Relaxed structures: P63/mmc CrSb(10-11) on Immm K2PtS2(011)

3 cells of CrSb(10-11) on 4 of K2PtS2(011), with [11-2-3] along [100]; the film is strained by +5.0% and −2.1% in the plane and −1.6% along its normal. The learned potential PET-MAD placed the film on the substrate, for up to three pairs of terminations. DFT then relaxed up to 6 Å on each side of the interface, with the rest of the substrate held and the rest of the film rigid, and the same atoms of each slab alone.

The interface (24 Cr, 32 K, 16 Pt, 32 S and 24 Sb atoms), relaxed in r2SCAN+rVV10:
128
Lattice="7.2203 0 0 -3.6101 11.6803 0 0 0 46.08" pbc="T T F"
K -0.001 1.288 6.875
K 3.609 1.288 6.875
K -1.806 7.128 6.875
K 1.804 7.128 6.875
S 1.801 3.858 7.241
S 5.412 3.858 7.241
S -0.004 9.698 7.241
S 3.606 9.698 7.241
Pt -0.005 4.74 8.486
Pt 3.605 4.74 8.486
Pt -1.81 10.58 8.486
Pt 1.8 10.58 8.486
S 1.801 5.673 9.711
S 5.411 5.673 9.711
S -0.004 11.513 9.711
S 3.606 11.513 9.711
K 1.804 2.476 10.243
K 5.414 2.476 10.243
K -0.001 8.316 10.243
K 3.609 8.316 10.243
K 0 5.433 12.363
K 3.61 5.433 12.363
K -1.805 11.274 12.363
K 1.805 11.274 12.363
S 0 2.225 12.869
S 3.61 2.225 12.869
S -1.805 8.065 12.869
S 1.805 8.065 12.869
Pt 1.805 3.152 14.093
Pt 5.415 3.152 14.093
Pt 0 8.993 14.093
Pt 3.61 8.993 14.093
S 0 4.08 15.316
S 3.61 4.08 15.316
S -1.805 9.92 15.316
S 1.805 9.92 15.316
K 0 0.871 15.822
K 3.61 0.871 15.822
K -1.805 6.712 15.822
K 1.805 6.712 15.822
K 1.805 3.857 17.986
K 5.415 3.857 17.986
K 0 9.697 17.986
K 3.61 9.697 17.986
S 1.805 0.648 18.492
S 5.415 0.648 18.492
S 0 6.489 18.492
S 3.61 6.489 18.492
Pt 0 1.576 19.716
Pt 3.61 1.576 19.716
Pt -1.805 7.416 19.716
Pt 1.805 7.416 19.716
S 1.805 2.504 20.94
S 5.415 2.504 20.94
S 0 8.344 20.94
S 3.61 8.344 20.94
K 0 5.135 21.446
K 3.61 5.135 21.446
K -1.805 10.975 21.446
K 1.805 10.975 21.446
K 0.006 2.225 23.637
K -1.81 8.18 23.583
K 1.821 8.18 23.586
K 3.625 2.283 23.701
S 1.808 4.882 23.988
S 5.47 4.89 24.011
S -0.02 10.886 24.3
S 3.63 10.863 24.341
Pt 3.64 5.802 25.179
Pt 0.027 5.858 25.213
Pt 5.426 0.026 25.632
Pt 1.8 0.074 25.642
S -1.824 6.726 26.412
S 1.894 6.771 26.406
S -0.038 0.846 26.935
S 3.64 0.952 26.939
K 1.677 3.635 26.894
K -0.007 9.007 26.872
K 5.612 3.725 27.037
K 3.799 9.326 27.113
Cr 1.223 11.224 28.638
Cr 2.348 6.707 28.772
Cr 3.618 2.429 29.06
Sb -1.079 10.067 29.937
Sb -0.034 6.099 29.95
Sb 1.153 2.25 30.053
Cr 4.807 7.54 30.251
Sb 2.362 9.025 30.272
Cr -3.48 11.402 30.338
Cr 6.059 3.648 30.409
Sb 3.644 4.936 30.363
Sb 5.106 1.141 30.789
Cr 2.516 0.484 31.74
Cr 0.041 8.261 31.703
Cr 1.227 4.397 31.777
Sb -1.13 3.703 33.145
Sb -2.33 7.598 33.057
Sb -3.505 11.495 33.097
Cr 3.645 5.089 33.222
Cr 2.46 9.004 33.18
Cr 4.874 1.19 33.396
Sb 2.43 2.593 33.548
Sb 1.235 6.517 33.539
Sb 0.024 10.365 33.546
Cr 0.033 1.924 34.835
Cr -1.171 5.817 34.835
Cr -2.374 9.711 34.835
Sb 4.77 1.194 36.072
Sb 3.567 5.087 36.072
Sb 2.363 8.98 36.072
Cr 2.348 2.605 36.319
Cr 1.145 6.498 36.319
Cr -0.058 10.392 36.319
Sb 1.13 0.123 36.566
Sb -0.074 4.016 36.566
Sb -1.277 7.91 36.566
Cr 4.664 3.286 37.803
Cr 3.461 7.179 37.803
Cr 2.257 11.073 37.803
Sb 2.181 2.556 39.039
Sb 0.978 6.449 39.039
Sb -0.226 10.342 39.039
Cr 0.963 0.074 39.286
Cr -0.241 3.967 39.286
Cr -1.444 7.86 39.286
Sb 5.761 1.485 39.533
Sb 4.558 5.378 39.533
Sb 3.354 9.272 39.533

The strained slab of P63/mmc CrSb(10-11) alone (24 Cr and 24 Sb atoms), relaxed in r2SCAN+rVV10:
48
Lattice="7.2203 0 0 -3.6101 11.6803 0 0 0 24" pbc="T T F"
Cr 3.162 2.821 6.777
Cr 1.959 6.715 6.777
Cr 0.755 10.608 6.777
Sb 0.738 2.155 7.691
Sb -0.465 6.048 7.691
Sb -1.669 9.942 7.691
Cr 5.666 3.586 8.131
Cr 4.462 7.48 8.131
Cr 3.259 11.373 8.131
Sb 4.511 1.105 8.328
Sb 3.308 4.998 8.328
Sb 2.104 8.892 8.328
Cr 2.027 0.408 9.499
Cr 0.824 4.302 9.499
Cr -0.38 8.195 9.499
Sb 5.659 3.628 10.883
Sb 4.455 7.522 10.883
Sb 3.252 11.415 10.883
Cr 4.433 1.126 11.076
Cr 3.229 5.02 11.076
Cr 2.026 8.913 11.076
Sb 1.988 2.518 11.317
Sb 0.784 6.411 11.317
Sb -0.419 10.305 11.317
Cr -0.412 1.845 12.618
Cr -1.615 5.739 12.618
Cr -2.818 9.632 12.618
Sb 4.326 1.115 13.854
Sb 3.123 5.008 13.854
Sb 1.919 8.902 13.854
Cr 1.904 2.526 14.102
Cr 0.701 6.419 14.102
Cr -0.503 10.313 14.102
Sb 0.686 0.044 14.349
Sb -0.518 3.937 14.349
Sb -1.721 7.831 14.349
Cr 4.22 3.207 15.585
Cr 3.016 7.101 15.585
Cr 1.813 10.994 15.585
Sb 1.737 2.477 16.822
Sb 0.534 6.37 16.822
Sb -0.67 10.264 16.822
Cr -0.685 3.888 17.069
Cr -1.888 7.782 17.069
Cr -3.092 11.675 17.069
Sb 5.317 1.406 17.316
Sb 4.114 5.3 17.316
Sb 2.91 9.193 17.316

The interface (24 Cr, 32 K, 16 Pt, 32 S and 24 Sb atoms), relaxed in r2SCAN+rVV10:
128
Lattice="7.2203 0 0 -3.6101 11.6803 0 0 0 48" pbc="T T F"
K -0.001 1.288 7.4
K 3.609 1.288 7.4
K -1.806 7.128 7.4
K 1.804 7.128 7.4
S 1.801 3.858 7.766
S 5.412 3.858 7.766
S -0.004 9.698 7.766
S 3.606 9.698 7.766
Pt -0.005 4.74 9.011
Pt 3.605 4.74 9.011
Pt -1.81 10.58 9.011
Pt 1.8 10.58 9.011
S 1.801 5.673 10.236
S 5.411 5.673 10.236
S -0.004 11.513 10.236
S 3.606 11.513 10.236
K 1.804 2.476 10.768
K 5.414 2.476 10.768
K -0.001 8.316 10.768
K 3.609 8.316 10.768
K 0 5.433 12.888
K 3.61 5.433 12.888
K -1.805 11.274 12.888
K 1.805 11.274 12.888
S 0 2.225 13.394
S 3.61 2.225 13.394
S -1.805 8.065 13.394
S 1.805 8.065 13.394
Pt 1.805 3.152 14.617
Pt 5.415 3.152 14.617
Pt 0 8.993 14.617
Pt 3.61 8.993 14.617
S 0 4.08 15.841
S 3.61 4.08 15.841
S -1.805 9.92 15.841
S 1.805 9.92 15.841
K 0 0.871 16.347
K 3.61 0.871 16.347
K -1.805 6.712 16.347
K 1.805 6.712 16.347
K 1.805 3.857 18.511
K 5.415 3.857 18.511
K 0 9.697 18.511
K 3.61 9.697 18.511
S 1.805 0.648 19.017
S 5.415 0.648 19.017
S 0 6.489 19.017
S 3.61 6.489 19.017
Pt 0 1.576 20.241
Pt 3.61 1.576 20.241
Pt -1.805 7.416 20.241
Pt 1.805 7.416 20.241
S 1.805 2.504 21.464
S 5.415 2.504 21.464
S 0 8.344 21.464
S 3.61 8.344 21.464
K 0 5.135 21.97
K 3.61 5.135 21.97
K -1.805 10.975 21.97
K 1.805 10.975 21.97
K 0.006 2.244 24.104
K 3.574 2.217 24.118
K -1.811 8.073 24.124
K 1.818 8.091 24.139
S 1.755 4.997 24.65
S 5.358 4.982 24.635
S 0.008 10.707 24.563
S 3.629 10.728 24.576
Pt -1.8 11.606 25.837
Pt 1.821 11.62 25.814
Pt 3.557 5.74 26.013
Pt -0.062 5.757 25.99
S 0.008 0.8 27.032
S 3.63 0.794 27.134
K 5.319 3.237 27.107
S 1.733 6.612 27.245
K -0.008 9.219 27.295
S -1.864 6.388 27.42
K 1.688 3.32 27.529
K 3.676 9.281 27.514
Cr 5.402 5.495 29.892
Cr 4.065 1.317 29.971
Sb 1.766 10.582 30.031
Sb -0.72 2.839 30.074
Sb 0.616 6.784 30.061
Cr -0.654 9.249 30.426
Sb 3.168 3.931 30.465
Sb -1.898 11.671 30.454
Sb 4.211 7.873 30.572
Cr 6.531 0.717 31.711
Cr 0.579 4.608 31.658
Cr 1.769 8.507 31.763
Sb 4.06 1.402 32.816
Sb 5.319 5.331 32.794
Sb -0.655 9.188 33.086
Cr 1.697 0.001 33.205
Cr 2.948 3.906 33.179
Cr 4.123 7.807 33.252
Sb 0.53 2.508 33.454
Sb 1.727 6.374 33.473
Sb 2.908 10.3 33.482
Cr 5.272 3.193 34.638
Cr -0.742 7.048 34.716
Cr 0.476 11.021 34.714
Sb 1.659 0.008 35.98
Sb 2.863 3.902 35.98
Sb 4.066 7.795 35.98
Cr 0.441 2.49 36.227
Cr 1.644 6.384 36.227
Cr 2.847 10.277 36.227
Sb 5.239 1.079 36.474
Sb -0.778 4.972 36.474
Sb 0.426 8.866 36.474
Cr 2.756 1.809 37.711
Cr 3.96 5.703 37.711
Cr -2.057 9.596 37.711
Sb 0.274 2.539 38.947
Sb 1.477 6.433 38.947
Sb 2.68 10.326 38.947
Cr 5.072 1.128 39.194
Cr -0.945 5.021 39.194
Cr 0.258 8.915 39.194
Sb 3.853 3.61 39.441
Sb -2.163 7.504 39.441
Sb -0.96 11.397 39.441
Cr 0.167 0.447 40.678
Cr 1.371 4.34 40.678
Cr 2.574 8.234 40.678

The strained slab of P63/mmc CrSb(10-11) alone (24 Cr and 24 Sb atoms), relaxed in r2SCAN+rVV10:
48
Lattice="7.2203 0 0 -3.6101 11.6803 0 0 0 24" pbc="T T F"
Sb -0.672 2.86 6.642
Sb 0.532 6.753 6.642
Sb 1.735 10.647 6.642
Cr 4.119 1.463 6.89
Cr 5.322 5.356 6.89
Cr -0.695 9.25 6.89
Sb 1.726 0.062 7.103
Sb 2.929 3.956 7.103
Sb 4.132 7.849 7.103
Cr 6.494 0.759 8.351
Cr 0.477 4.652 8.351
Cr 1.681 8.546 8.351
Sb 4.032 1.461 9.596
Sb 5.235 5.355 9.596
Sb -0.782 9.248 9.596
Cr 1.615 0.063 9.854
Cr 2.818 3.957 9.854
Cr 4.022 7.85 9.854
Sb 0.402 2.556 10.113
Sb 1.605 6.449 10.113
Sb 2.809 10.343 10.113
Cr 5.145 3.262 11.352
Cr -0.872 7.156 11.352
Cr 0.331 11.049 11.352
Sb 1.473 0.097 12.618
Sb 2.676 3.99 12.618
Sb 3.879 7.884 12.618
Cr 0.254 2.579 12.865
Cr 1.457 6.473 12.865
Cr 2.661 10.366 12.865
Sb 5.052 1.168 13.113
Sb -0.964 5.061 13.113
Sb 0.239 8.955 13.113
Cr 2.57 1.898 14.349
Cr 3.773 5.791 14.349
Cr -2.244 9.685 14.349
Sb 0.087 2.628 15.585
Sb 1.29 6.522 15.585
Sb 2.494 10.415 15.585
Cr 4.885 1.217 15.833
Cr -1.132 5.11 15.833
Cr 0.072 9.004 15.833
Sb 3.667 3.699 16.08
Sb 4.87 7.593 16.08
Sb -1.147 11.486 16.08
Cr -0.019 0.536 17.316
Cr 1.184 4.429 17.316
Cr 2.387 8.323 17.316
